Relaxed surfaces of NaLiTiCl6 (R-3)

Miller indices refer to the conventional cell with roughly a = 6.3 Å, c = 35.0 Å. A slab's termination, or an adsorbate's site, needn't be the most stable one. Unless it was free, the lattice is the bulk crystal's, which may come from another functional.

A (0001) slab (12 Cl, 2 Li, 2 Na and 2 Ti atoms), relaxed in r2SCAN+rVV10:
18
Lattice="6.2871 0 0 -3.1435 5.4448 0 0 0 23.5504" pbc="T T F"
Cl 4.361 0.013 7.405
Cl 0.974 1.662 7.405
Cl 4.096 3.77 7.405
Ti 0 0 8.585
Li 0 3.63 8.649
Cl -0.813 1.745 10.126
Cl 2.038 3.868 10.126
Cl -1.226 5.276 10.126
Na 3.144 1.815 11.477
Na 0 3.63 12.073
Cl 4.369 0.169 13.425
Cl 1.105 1.577 13.425
Cl 3.956 3.699 13.425
Li 3.144 1.815 14.901
Ti 0 0 14.965
Cl -0.952 1.674 16.146
Cl 2.169 3.783 16.146
Cl -1.217 5.432 16.146

A (1 0 -1 10) slab (48 Cl, 8 Li, 8 Na and 8 Ti atoms), relaxed in r2SCAN+rVV10:
72
Lattice="6.2871 0 0 0 21.5926 0 0 0 26.9207" pbc="T T F"
Cl 2.149 3.071 7.399
Cl 4.893 13.363 7.571
Cl 2.027 14.521 8.111
Cl 5.078 4.404 8.3
Li 0.103 2.13 8.51
Cl 3.66 10.531 8.571
Cl 0.66 21.462 8.569
Ti 3.204 12.637 8.958
Cl 2.21 5.866 9.226
Ti 3.144 3.802 9.296
Li 0.002 14.187 9.425
Cl 5.477 16.616 9.369
Na 3.042 20.759 9.384
Cl 4.187 1.625 9.706
Cl 1.189 12.093 9.926
Na 3.075 15.897 10.238
Cl 1.849 18.273 10.344
Cl 5.35 7.613 10.424
Cl 1.23 2.875 10.535
Cl 4.198 13.353 10.829
Na 0.01 0.329 11.122
Cl 5.099 19.438 11.089
Li 3.16 6.783 11.359
Cl 1.941 8.986 11.405
Cl 3.992 4.419 11.533
Ti 6.233 17.368 11.526
Cl 0.898 15.256 11.74
Cl 5.32 10.358 12.295
Cl 2.344 21.26 12.306
Ti 0.01 8.305 12.355
Cl 4.299 16.672 12.605
Li 3.083 18.952 12.551
Cl 1.095 6.147 12.732
Na 6.27 3.69 12.753
Cl 5.071 1.23 13.392
Cl 0.891 18.102 13.449
Cl 4.36 7.339 13.529
Cl 2.252 12.061 13.472
Cl 2.048 2.423 14.189
Na 3.16 4.88 14.168
Cl 5.132 13.49 14.315
Li 0.061 11.211 14.37
Ti 3.133 0.265 14.565
Cl 0.8 8.903 14.615
Cl 4.111 19.805 14.625
Cl 2.245 14.906 15.181
Cl 5.438 4.151 15.388
Ti 3.198 12.794 15.395
Cl 1.203 21.176 15.515
Li 6.27 1.787 15.562
Na 3.133 8.241 15.799
Cl 4.332 10.724 15.832
Cl 5.233 16.809 16.091
Cl 1.913 5.694 16.385
Cl 4.08 0.956 16.496
Cl 1.295 11.889 16.577
Na 0.069 14.265 16.683
Cl 1.955 18.069 16.994
Cl 5.243 6.944 17.215
Na 0.102 9.403 17.537
Li 3.141 15.976 17.495
Ti 0 4.768 17.625
Cl 3.954 13.547 17.552
Cl 0.934 2.704 17.695
Ti 6.227 17.525 17.963
Cl 5.77 19.631 18.35
Li 3.04 6.44 18.411
Cl 2.484 8.701 18.352
Cl 4.352 4.166 18.621
Cl 1.117 15.641 18.809
Cl 4.537 16.799 19.349
Cl 0.995 5.498 19.522

A (2-1-13) slab (48 Cl, 8 Li, 8 Na and 8 Ti atoms), relaxed in r2SCAN+rVV10:
72
Lattice="10.8896 0 0 -1.8149 12.1131 0 0 0 28.0671" pbc="T T F"
Cl 6.807 3.789 7.027
Cl 3.763 4.813 7.564
Cl 3.638 8.288 8.66
Cl 8.628 10.771 8.732
Ti 5.511 3.954 8.782
Cl 1.98 11.134 8.922
Li 2.15 3.86 9.089
Cl 5.236 11.299 9.085
Na 9.34 0.945 9.392
Cl 4 2.417 9.615
Cl 5.802 5.765 10.004
Na -0.149 9.967 10
Cl 7.16 2.742 10.071
Cl 0.32 2.812 10.123
Ti 3.603 9.968 10.093
Li 7.084 10.1 10.327
Cl 9.376 5.646 10.418
Cl 1.854 5.645 10.58
Cl 1.943 8.97 11.5
Cl 5.251 9.049 11.472
Ti 0.106 4.705 11.716
Li 7.422 4.673 11.72
Cl 8.928 8.99 11.878
Cl 3.43 11.862 11.853
Cl 7.445 11.927 12.014
Cl -0.184 11.877 12.117
Na 3.537 1.793 12.282
Na 7.179 1.369 12.61
Cl 9.226 3.406 12.81
Cl 1.642 3.481 13.149
Cl 5.543 3.571 13.123
Li 1.79 10.684 13.233
Cl 0.03 6.335 13.255
Cl 7.164 6.4 13.421
Ti 9.039 10.69 13.416
Cl 3.806 6.449 13.481
Cl -0.177 9.743 14.586
Cl 7.355 9.792 14.646
Ti 5.48 5.503 14.651
Li 1.84 5.509 14.835
Cl 3.6 9.857 14.812
Cl 10.791 0.508 14.944
Cl 3.803 0.598 14.918
Cl 7.108 0.673 15.258
Na 9.155 2.71 15.457
Na 1.907 2.286 15.785
Cl 3.814 4.315 15.95
Cl 7.074 4.266 16.053
Cl 0.2 4.33 16.215
Cl 5.592 7.202 16.189
Li 7.098 11.519 16.347
Ti 3.524 11.487 16.351
Cl 9.268 7.143 16.595
Cl 1.687 7.222 16.567
Cl 1.776 10.547 17.487
Cl 5.143 10.546 17.649
Li 7.435 6.092 17.74
Cl 5.125 1.267 17.944
Cl 9.175 1.337 17.996
Ti 0.027 6.224 17.974
Na 3.779 6.225 18.067
Cl 8.718 10.427 18.063
Cl 1.445 1.662 18.452
Na 6.994 3.134 18.676
Li 3.295 0.219 18.978
Cl 9.284 4.893 18.982
Cl 1.65 5.058 19.145
Ti 10.823 0.125 19.286
Cl 5.891 5.421 19.335
Cl -0.008 7.904 19.407
Cl -0.134 11.379 20.503
Cl 9.527 0.29 21.04

A (10-17) slab (36 Cl, 6 Li, 6 Na and 6 Ti atoms), relaxed in r2SCAN+rVV10:
54
Lattice="6.2871 0 0 -3.1435 17.2699 0 0 0 30.8852" pbc="T T F"
Cl 5.206 1.619 7.41
Cl 1.76 3.17 8.385
Li 3.15 1.316 8.596
Cl 1.261 0.022 9.239
Ti 0.001 2.112 9.393
Cl 5.171 4.058 9.666
Cl 4.478 0.835 10.469
Na -0.088 15.61 10.863
Cl 2.176 5.719 11.079
Cl 0.882 2.384 11.606
Cl 2.328 14.884 11.762
Li -0.005 4.811 11.915
Cl -1.224 6.962 12.2
Na 3.174 1.502 12.803
Cl -1.284 16.364 13.049
Cl 4.275 3.929 13.105
Ti 3.145 6.159 13.096
Cl 2.168 8.16 13.348
Cl -2.129 13.12 13.81
Ti 3.089 15.033 14.004
Cl 5.115 0.065 14.054
Cl 1.24 4.94 14.084
Na -0.037 2.427 14.461
Cl -0.899 9.7 14.851
Cl 1.173 14.268 14.919
Li -0.051 16.423 15.247
Cl 3.968 6.355 15.371
Cl 2.319 1.656 15.515
Li 3.195 8.857 15.638
Cl 1.97 11.012 15.966
Cl -2.245 15.581 16.034
Na 0.037 5.584 16.424
Cl 5.047 3.071 16.802
Cl 1.172 7.946 16.831
Ti 0.055 10.247 16.881
Cl -1.015 12.161 17.075
Cl 0.976 17.121 17.537
Ti 3.142 1.852 17.79
Cl 2.012 4.082 17.78
Cl 4.428 8.917 17.836
Na 3.113 6.509 18.082
Cl 1.224 1.049 18.685
Li 0.005 3.2 18.97
Cl 0.815 10.397 19.123
Cl -0.882 5.627 19.279
Cl 4.111 2.292 19.806
Na 3.231 9.671 20.023
Cl 1.809 7.176 20.416
Cl 1.116 3.953 21.219
Ti -0.001 5.899 21.492
Cl -1.261 7.989 21.646
Li 3.137 6.695 22.289
Cl 4.527 4.841 22.5
Cl 1.081 6.392 23.475

A (0001) slab (24 Cl, 4 Li, 4 Na and 4 Ti atoms), relaxed in r2SCAN+rVV10 with the first 20 atoms held:
36
Lattice="6.2871 0 0 -3.1435 5.4448 0 0 0 35.2485" pbc="T T F"
Na 3.144 1.815 11.478
Na 0 3.63 12.072
Cl 4.368 0.167 13.423
Cl 1.104 1.579 13.423
Cl 3.959 3.699 13.423
Li 3.144 1.815 14.892
Ti 0 0 14.963
Cl -0.957 1.673 16.14
Cl 2.173 3.779 16.14
Cl -1.216 5.437 16.14
Cl 0.957 1.957 19.108
Cl -1.928 3.637 19.108
Cl 0.97 5.295 19.108
Ti 0 3.63 20.286
Li 3.144 1.815 20.357
Cl -1.104 2.051 21.826
Cl 1.919 3.463 21.826
Cl -0.815 5.375 21.826
Na 0 0 23.176
Na 3.144 1.815 23.77
Cl 4.361 0.013 7.405
Cl 0.974 1.662 7.405
Cl 4.096 3.77 7.405
Ti 0 0 8.585
Li 0 3.63 8.649
Cl -0.813 1.745 10.126
Cl 2.038 3.868 10.126
Cl -1.226 5.276 10.126
Cl 0.813 1.885 25.123
Cl -1.918 3.799 25.123
Cl 1.105 5.207 25.123
Li 0 0 26.599
Ti 0 3.63 26.663
Cl -0.974 1.968 27.844
Cl 1.926 3.617 27.844
Cl -0.952 5.304 27.844
